Relaxed point defects in ZrYGe2 (P21/m)

Each is one defect in a periodic cell, named by the atoms that it adds and removes. Nearby atoms may have rearranged, and its site needn't be the most stable one. Unless it was free, the lattice is the bulk crystal's, which may come from another functional.

One Y vacancy (Ge24Y11Zr12), relaxed in r2SCAN+rVV10:
47
Lattice="-2.0017 -7.8117 5.1809 -4.0721 0 -10.3951 8.0755 -7.8117 0.0334" pbc="T T T"
Y -2.032 -0.966 -6.692
Zr 2.001 -12.688 -6.611
Y -2.062 -8.751 -6.574
Zr 2.027 -8.779 -6.598
Y -2.051 -4.908 -6.579
Zr 2.03 -4.888 -6.595
Ge -4.183 -6.827 -6.173
Ge 3.947 -6.841 -6.165
Ge 0.072 -10.712 -6.051
Ge 3.939 -10.743 -6.149
Ge 0.086 -2.926 -6.063
Ge 0.089 -6.835 -6.017
Ge -4.126 -8.731 -4.364
Ge -4.123 -4.933 -4.366
Ge 3.941 -8.804 -4.302
Ge 0.051 -12.675 -4.216
Ge 0.008 -8.71 -4.205
Ge 0.017 -4.953 -4.209
Zr 1.934 -14.642 -3.774
Zr 1.975 -10.739 -3.778
Zr 2.021 -6.841 -3.755
Y -2.003 -2.928 -3.767
Y -2.022 -10.736 -3.739
Y 4.043 -12.72 -1.481
Zr 0.047 -8.785 -1.414
Y 4.026 -8.796 -1.429
Zr 0.039 -4.894 -1.418
Y 4.018 -4.868 -1.427
Zr -0.001 -0.973 -1.428
Ge 1.951 -10.757 -0.973
Ge -1.899 -6.845 -0.978
Ge 1.953 -6.835 -0.953
Ge 1.923 -2.914 -0.956
Ge 6.147 -10.773 -0.874
Ge 6.129 -6.829 -0.864
Ge 1.937 -12.687 0.879
Ge -1.933 -8.777 0.945
Ge 1.934 -8.785 0.922
Ge -1.936 -4.904 0.946
Ge 1.931 -4.875 0.919
Ge 6.131 -8.793 0.994
Y 4.053 -14.656 1.44
Zr -0.024 -10.729 1.415
Zr -0.018 -6.834 1.439
Zr -0.037 -2.944 1.405
Y 4.06 -10.745 1.464
Y 4.052 -6.826 1.496

One Zr vacancy (Ge24Y12Zr11), relaxed in r2SCAN+rVV10:
47
Lattice="-2.0017 -7.8117 5.1809 -4.0721 0 -10.3951 8.0755 -7.8117 0.0334" pbc="T T T"
Y -2.047 -8.785 -6.652
Y -2.058 -0.959 -6.666
Zr 2.036 -12.698 -6.604
Zr 1.994 -8.824 -6.572
Y -2.047 -4.891 -6.643
Zr 1.99 -4.866 -6.582
Ge 3.963 -10.735 -6.151
Ge -4.145 -6.841 -6.181
Ge 3.891 -6.84 -6.173
Ge 0.079 -6.844 -6.072
Ge 0.067 -2.917 -6.064
Ge 0.06 -10.774 -6.04
Ge -4.192 -8.749 -4.379
Ge -4.185 -4.91 -4.398
Ge 3.925 -8.766 -4.288
Ge 0.151 -12.751 -4.227
Ge 0.059 -8.797 -4.205
Ge 0.061 -4.874 -4.203
Y -2.016 -10.744 -3.754
Zr 1.989 -10.745 -3.792
Y -1.988 -6.836 -3.753
Zr 1.962 -6.835 -3.749
Y -2.027 -2.909 -3.746
Y 4.003 -12.704 -1.457
Zr 0.03 -8.782 -1.411
Y 4.015 -8.777 -1.418
Zr 0.025 -4.861 -1.407
Y 4.024 -4.899 -1.428
Zr 0.022 -0.979 -1.419
Ge 1.934 -10.757 -0.989
Ge 1.932 -6.826 -0.958
Ge -1.928 -6.824 -0.897
Ge 1.957 -2.921 -0.94
Ge 6.125 -10.725 -0.832
Ge 6.167 -6.839 -0.801
Ge 1.917 -12.71 0.892
Ge 1.935 -8.802 0.878
Ge 1.94 -4.878 0.892
Ge -1.936 -8.781 0.962
Ge 6.224 -8.738 0.988
Ge -1.942 -4.891 0.957
Zr -0.018 -10.743 1.426
Zr -0.015 -6.835 1.413
Zr -0.025 -2.93 1.414
Y 4.051 -14.648 1.471
Y 4.056 -10.762 1.467
Y 4.049 -6.837 1.471

One Ge vacancy (Ge23Y12Zr12, net moment 1 μB), relaxed in r2SCAN+rVV10:
47
Lattice="-2.0017 -7.8117 5.1809 -4.0721 0 -10.3951 8.0755 -7.8117 0.0334" pbc="T T T"
Zr 2.03 -12.68 -6.622
Y -2.059 -8.789 -6.642
Zr 2.038 -8.781 -6.59
Y -2.053 -4.887 -6.64
Zr 2.037 -4.898 -6.588
Y -2.042 -1.015 -6.639
Ge -4.146 -6.835 -6.198
Ge 0.077 -10.737 -6.058
Ge 3.939 -10.74 -6.143
Ge 0.077 -6.84 -6.055
Ge 3.991 -6.837 -6.147
Ge 0.076 -2.939 -6.059
Ge -4.149 -8.786 -4.326
Ge 3.938 -8.789 -4.293
Ge -4.142 -4.878 -4.333
Ge 0.069 -12.692 -4.214
Ge 0.059 -8.786 -4.205
Ge 0.059 -4.907 -4.203
Zr 1.989 -14.641 -3.759
Zr 1.976 -10.737 -3.752
Zr 1.98 -6.841 -3.761
Y -2.02 -10.741 -3.745
Y -2.031 -6.837 -3.721
Y -1.998 -2.937 -3.742
Y 4.02 -12.653 -1.433
Zr 0.015 -8.827 -1.404
Y 4.013 -8.779 -1.428
Y 4.013 -4.889 -1.429
Zr 0.01 -4.843 -1.404
Zr 0.025 -0.979 -1.44
Ge 1.932 -10.735 -0.969
Ge 1.868 -6.833 -0.973
Ge 1.93 -2.935 -0.963
Ge 6.152 -6.831 -0.856
Ge 6.143 -10.736 -0.843
Ge 1.934 -12.694 0.889
Ge -1.928 -8.754 0.864
Ge 1.926 -8.796 0.885
Ge -1.924 -4.916 0.865
Ge 1.923 -4.882 0.883
Ge 6.145 -8.77 1.003
Y 4.087 -14.643 1.446
Zr -0.046 -10.754 1.429
Zr -0.059 -6.838 1.381
Zr -0.035 -2.921 1.425
Y 4.079 -10.737 1.471
Y 4.055 -6.835 1.467
